Relaxed structures: BaAs3

Films of BaAs3 were cut with (001), (010), (100) or (110) faces. Each has the bulk's composition, and bare surfaces. The in-plane lattice was held at the bulk's, and all atoms relaxed.

BaAs3 (P21/c), relaxed in r2SCAN+D3(BJ)-ATM:
{"group": "P2_1/c", "cell": {"a": 6.712, "b": 7.987, "c": 8.815, "beta": 104.52}, "sites": [["As", "4e", 0.168, 0.7302, 0.535], ["As", "4e", 0.3064, 0.5251, 0.187], ["As", "4e", 0.4654, 0.6414, 0.4449], ["Ba", "4e", 0.1894, 0.0974, 0.3008]]}

The (001) surface of BaAs3 (P21/c), 8.5 Å film, relaxed in r2SCAN:
16
Lattice="6.7563 0 0 0 8.0791 0 0 0 20.6841" pbc="T T F"
As 4.418 3.756 6.498
Ba 0.777 4.814 6.95
As 5.77 1.655 7.192
As 3.819 5.727 7.742
As 5.583 7.334 8.346
As 0.983 1.992 8.628
Ba 4.156 3.14 9.956
As 0.751 3.899 10.086
As 4.813 7.939 10.599
Ba 1.408 7.18 10.728
As 4.582 6.032 12.056
As 6.738 3.294 12.338
As 1.745 1.687 12.943
As 6.551 5.694 13.492
Ba 4.787 0.774 13.734
As 1.146 7.795 14.187

The (001) surface of BaAs3 (P21/c), 8.5 Å film, relaxed in PBEsol:
16
Lattice="6.6462 0 0 0 7.8338 0 0 0 20.6841" pbc="T T F"
As 4.258 3.666 6.518
Ba 0.728 4.65 6.964
As 5.637 1.593 7.174
As 3.68 5.596 7.822
As 5.524 7.128 8.375
As 0.972 1.879 8.639
Ba 4.07 3.015 9.928
As 0.721 3.807 10.053
As 4.752 7.724 10.631
Ba 1.403 6.932 10.757
As 4.502 5.796 12.045
As 6.595 3.211 12.31
As 1.793 1.68 12.862
As 6.483 5.51 13.51
Ba 4.745 0.734 13.72
As 1.216 7.583 14.166

The (001) surface of BaAs3 (P21/c), 8.5 Å film, relaxed in r2SCAN+D3(BJ)-ATM:
16
Lattice="6.7118 0 0 0 7.9854 0 0 0 20.6841" pbc="T T F"
As 4.327 3.745 6.533
Ba 0.763 4.736 6.92
As 5.692 1.61 7.208
As 3.734 5.697 7.796
As 5.546 7.249 8.362
As 0.966 1.952 8.629
Ba 4.076 3.085 9.981
As 0.696 3.868 10.056
As 4.832 7.86 10.628
Ba 1.452 7.077 10.703
As 4.561 5.945 12.055
As 6.694 3.257 12.322
As 1.794 1.705 12.888
As 6.548 5.602 13.476
Ba 4.765 0.743 13.764
As 1.201 7.738 14.151

The (010) surface of BaAs3 (P21/c), 11.7 Å film, relaxed in r2SCAN:
24
Lattice="8.8521 -0.0267 0 -1.69 6.5415 0 0 0 24.4578" pbc="T T F"
As 5.979 4.571 6.401
As 3.894 3.501 7.009
Ba 6.553 1.257 7.325
As 2.974 5.274 8.298
As 6.994 5.492 8.441
As -0.405 3.64 8.932
Ba 2.417 1.242 9.371
As 1.581 4.492 10.071
As 5.518 1.958 10.473
Ba 4.893 5.242 11.145
As 7.64 2.942 11.202
As 0.108 1.066 11.976
As 4.534 1.052 12.481
As 3.214 2.955 13.255
Ba 0.467 5.256 13.313
As 1.092 1.971 13.985
As 6.007 4.478 14.387
Ba 6.843 1.228 15.087
As 4.021 3.626 15.526
As 2.568 5.505 16.017
As 7.4 5.261 16.16
Ba 2.127 1.27 17.133
As -0.532 3.515 17.449
As 1.553 4.584 18.057

The (010) surface of BaAs3 (P21/c), 11.7 Å film, relaxed in PBEsol:
24
Lattice="8.778 -0.0026 0 -1.6584 6.436 0 0 0 24.4578" pbc="T T F"
As 5.972 4.529 6.533
As 3.917 3.418 7.145
Ba 6.515 1.259 7.439
As 2.987 5.207 8.4
As 6.918 5.506 8.589
As -0.381 3.625 8.944
Ba 2.42 1.181 9.432
As 1.602 4.366 10.173
As 5.421 1.967 10.474
As 7.568 2.922 11.2
Ba 4.823 5.189 11.206
As 0.089 1.007 11.963
As 4.478 1.006 12.495
As 3.179 2.923 13.258
Ba 0.434 5.19 13.252
As 1.032 1.968 13.984
As 5.992 4.365 14.285
Ba 6.809 1.18 15.026
As 4.008 3.624 15.514
As 2.529 5.507 15.869
As 7.376 5.206 16.058
Ba 2.126 1.261 17.018
As -0.472 3.419 17.313
As 1.583 4.53 17.925

The (010) surface of BaAs3 (P21/c), 11.7 Å film, relaxed in r2SCAN+D3(BJ)-ATM:
24
Lattice="8.8162 -0.0128 0 -1.673 6.4999 0 0 0 24.4578" pbc="T T F"
As 5.965 4.554 6.425
As 3.882 3.481 7.034
Ba 6.533 1.26 7.34
As 2.97 5.252 8.324
As 6.976 5.476 8.465
As -0.39 3.612 8.95
Ba 2.404 1.237 9.378
As 1.585 4.467 10.099
As 5.493 1.957 10.472
As 7.607 2.938 11.211
Ba 4.88 5.223 11.158
As 0.108 1.051 11.979
As 4.516 1.045 12.479
As 3.199 2.944 13.247
Ba 0.472 5.229 13.3
As 1.085 1.963 13.986
As 5.993 4.461 14.359
Ba 6.812 1.231 15.08
As 4.018 3.606 15.508
As 2.567 5.482 15.993
As 7.378 5.246 16.133
Ba 2.125 1.266 17.118
As -0.526 3.487 17.424
As 1.557 4.561 18.033

The (100) surface of BaAs3 (P21/c), 12.9 Å film, relaxed in r2SCAN:
32
Lattice="8.0791 0 0 0 8.8521 0 0 0 23.7737" pbc="T T F"
As 2.178 4.419 6.306
As 1.862 8.845 6.306
Ba 4.511 2 6.878
Ba 7.608 6.426 6.878
As 0.232 3.293 7.233
As 3.807 7.719 7.233
As 1.128 1.282 8.276
As 2.912 5.708 8.276
As 6.945 0.435 8.839
As 5.173 4.861 8.839
As 4.257 2.894 9.993
As 7.861 7.32 9.993
Ba 0.807 3.964 10.558
Ba 3.232 8.39 10.558
As 6.212 1.717 10.786
As 5.906 6.143 10.786
As 1.867 1.624 12.988
As 2.173 6.05 12.988
Ba 4.847 3.803 13.216
Ba 7.272 8.229 13.216
As 3.822 0.447 13.781
As 0.218 4.873 13.781
As 1.134 2.906 14.935
As 2.906 7.332 14.935
As 6.951 2.059 15.498
As 5.167 6.485 15.498
As 7.847 0.048 16.541
As 4.272 4.474 16.541
Ba 3.568 1.341 16.896
Ba 0.471 5.767 16.896
As 6.217 3.348 17.468
As 5.901 7.774 17.468

The (100) surface of BaAs3 (P21/c), 12.9 Å film, relaxed in PBEsol:
32
Lattice="7.8338 0 0 0 8.778 0 0 0 23.7737" pbc="T T F"
As 1.827 0.016 6.314
As 2.09 4.405 6.314
Ba 4.384 2.029 6.955
Ba 7.366 6.418 6.955
As 0.162 3.275 7.291
As 3.755 7.664 7.291
As 1.13 1.276 8.309
As 2.787 5.665 8.309
As 6.691 0.437 8.889
As 5.06 4.826 8.889
As 4.062 2.897 10.037
As 7.688 7.286 10.037
Ba 0.762 3.923 10.568
Ba 3.155 8.312 10.568
As 5.994 1.69 10.865
As 5.757 6.079 10.865
As 1.84 1.623 12.908
As 2.077 6.012 12.908
Ba 4.679 3.779 13.205
Ba 7.072 8.168 13.205
As 3.771 0.416 13.737
As 0.146 4.805 13.737
As 1.143 2.876 14.885
As 2.774 7.265 14.885
As 6.704 2.037 15.465
As 5.047 6.426 15.465
As 7.672 0.037 16.483
As 4.079 4.427 16.483
Ba 3.45 1.284 16.818
Ba 0.467 5.673 16.818
As 6.007 3.297 17.459
As 5.743 7.686 17.459

The (100) surface of BaAs3 (P21/c), 12.9 Å film, relaxed in r2SCAN+D3(BJ)-ATM:
32
Lattice="7.9854 0 0 0 8.8163 0 0 0 23.7737" pbc="T T F"
As 2.145 4.404 6.31
As 1.848 8.812 6.31
Ba 4.493 2.006 6.894
Ba 7.485 6.415 6.894
As 0.205 3.277 7.245
As 3.788 7.685 7.245
As 1.13 1.281 8.283
As 2.863 5.689 8.283
As 6.864 0.432 8.873
As 5.114 4.841 8.873
As 4.194 2.875 10.01
As 7.784 7.283 10.01
Ba 0.802 3.951 10.557
Ba 3.191 8.359 10.557
As 6.151 1.716 10.818
As 5.827 6.124 10.818
As 1.834 1.611 12.956
As 2.159 6.019 12.956
Ba 4.795 3.784 13.217
Ba 7.183 8.192 13.217
As 3.791 0.453 13.763
As 0.202 4.861 13.763
As 1.121 2.895 14.9
As 2.871 7.303 14.9
As 6.856 2.046 15.491
As 5.122 6.455 15.491
As 7.781 0.05 16.528
As 4.198 4.459 16.528
Ba 3.492 1.321 16.88
Ba 0.5 5.729 16.88
As 6.137 3.331 17.463
As 5.841 7.74 17.463

The (110) surface of BaAs3 (P21/c), 9.9 Å film, relaxed in r2SCAN:
32
Lattice="8.8521 -0.017 0 -1.69 10.3951 0 0 0 22.0367" pbc="T T F"
As -0.651 8.643 6.849
As 5.971 7.73 6.901
Ba 2 1.58 7.174
Ba 2.226 6.705 7.344
As 7.726 2.192 7.358
As 4.39 4.015 7.835
As 3.225 10.3 7.755
As -0.035 4.248 8.047
As 5.696 2.125 8.702
As 4.677 8.595 8.756
As -0.004 8.61 9.185
As 1.632 10.358 9.625
As 3.312 4.751 9.882
Ba 6.565 5.94 9.863
As 1.216 3.477 10.017
Ba 8.143 0.47 10.45
Ba 2.364 7.726 11.587
As 0.439 4.736 12.019
Ba 3.942 2.256 12.173
As 7.195 3.445 12.155
As 7.185 8.233 12.411
As -0.031 9.998 12.852
As 4.811 6.071 13.335
As 4.14 9.996 13.281
As 1.69 3.965 13.99
As 6.117 4.181 14.202
As 5.592 8.291 14.282
Ba 8.281 1.491 14.693
As 2.782 6.004 14.678
Ba -0.345 6.633 14.863
As 4.536 0.466 15.136
As 0.616 9.965 15.188

The (110) surface of BaAs3 (P21/c), 9.9 Å film, relaxed in PBEsol:
32
Lattice="8.778 -0.0016 0 -1.6584 10.1385 0 0 0 22.0367" pbc="T T F"
As 5.923 7.469 7.002
As -0.67 8.477 6.974
Ba 2.01 1.584 7.296
As 7.649 2.13 7.38
Ba 2.134 6.61 7.426
As 4.382 4.045 7.838
As 3.204 10.011 7.756
As -0.068 4.196 8.025
As 5.598 2.11 8.721
As 4.617 8.349 8.847
As -0.046 8.415 9.321
As 1.67 10.11 9.694
As 3.285 4.707 9.904
Ba 6.537 5.791 9.923
As 1.191 3.409 9.988
Ba 8.028 0.498 10.439
Ba 2.405 7.516 11.598
As 0.464 4.607 12.049
Ba 3.896 2.223 12.114
As 7.148 3.307 12.133
As 7.105 8.043 12.343
As 0.042 9.739 12.716
As 4.158 9.803 13.189
As 4.835 5.904 13.315
As 1.723 3.819 14.012
As 6.051 3.968 14.199
As 5.571 8.142 14.281
Ba 8.299 1.403 14.611
As 2.784 5.884 14.657
Ba -0.355 6.432 14.741
As 4.51 0.545 15.035
As 0.666 9.677 15.062

The (110) surface of BaAs3 (P21/c), 9.9 Å film, relaxed in r2SCAN+D3(BJ)-ATM:
32
Lattice="8.8163 -0.0081 0 -1.6729 10.2965 0 0 0 22.0367" pbc="T T F"
As 5.925 7.65 6.932
As -0.665 8.558 6.86
Ba 1.992 1.573 7.163
Ba 2.233 6.655 7.34
As 7.692 2.171 7.37
As 4.382 3.998 7.842
As 3.214 10.196 7.775
As -0.04 4.222 8.056
As 5.67 2.111 8.719
As 4.66 8.519 8.803
As -0.004 8.502 9.189
As 1.603 10.268 9.632
As 3.3 4.728 9.886
Ba 6.539 5.893 9.893
As 1.217 3.444 10.017
Ba 8.135 0.484 10.459
Ba 2.337 7.646 11.578
As 0.44 4.694 12.019
Ba 3.934 2.237 12.143
As 7.172 3.402 12.151
As 7.197 8.159 12.405
As -0.013 9.932 12.847
As 4.14 9.907 13.234
As 4.803 6.019 13.317
As 1.697 3.916 13.981
As 6.09 4.132 14.194
As 5.586 8.23 14.262
Ba 8.24 1.475 14.697
As 2.78 5.959 14.666
Ba -0.335 6.565 14.874
As 4.547 0.48 15.105
As 0.649 9.877 15.177
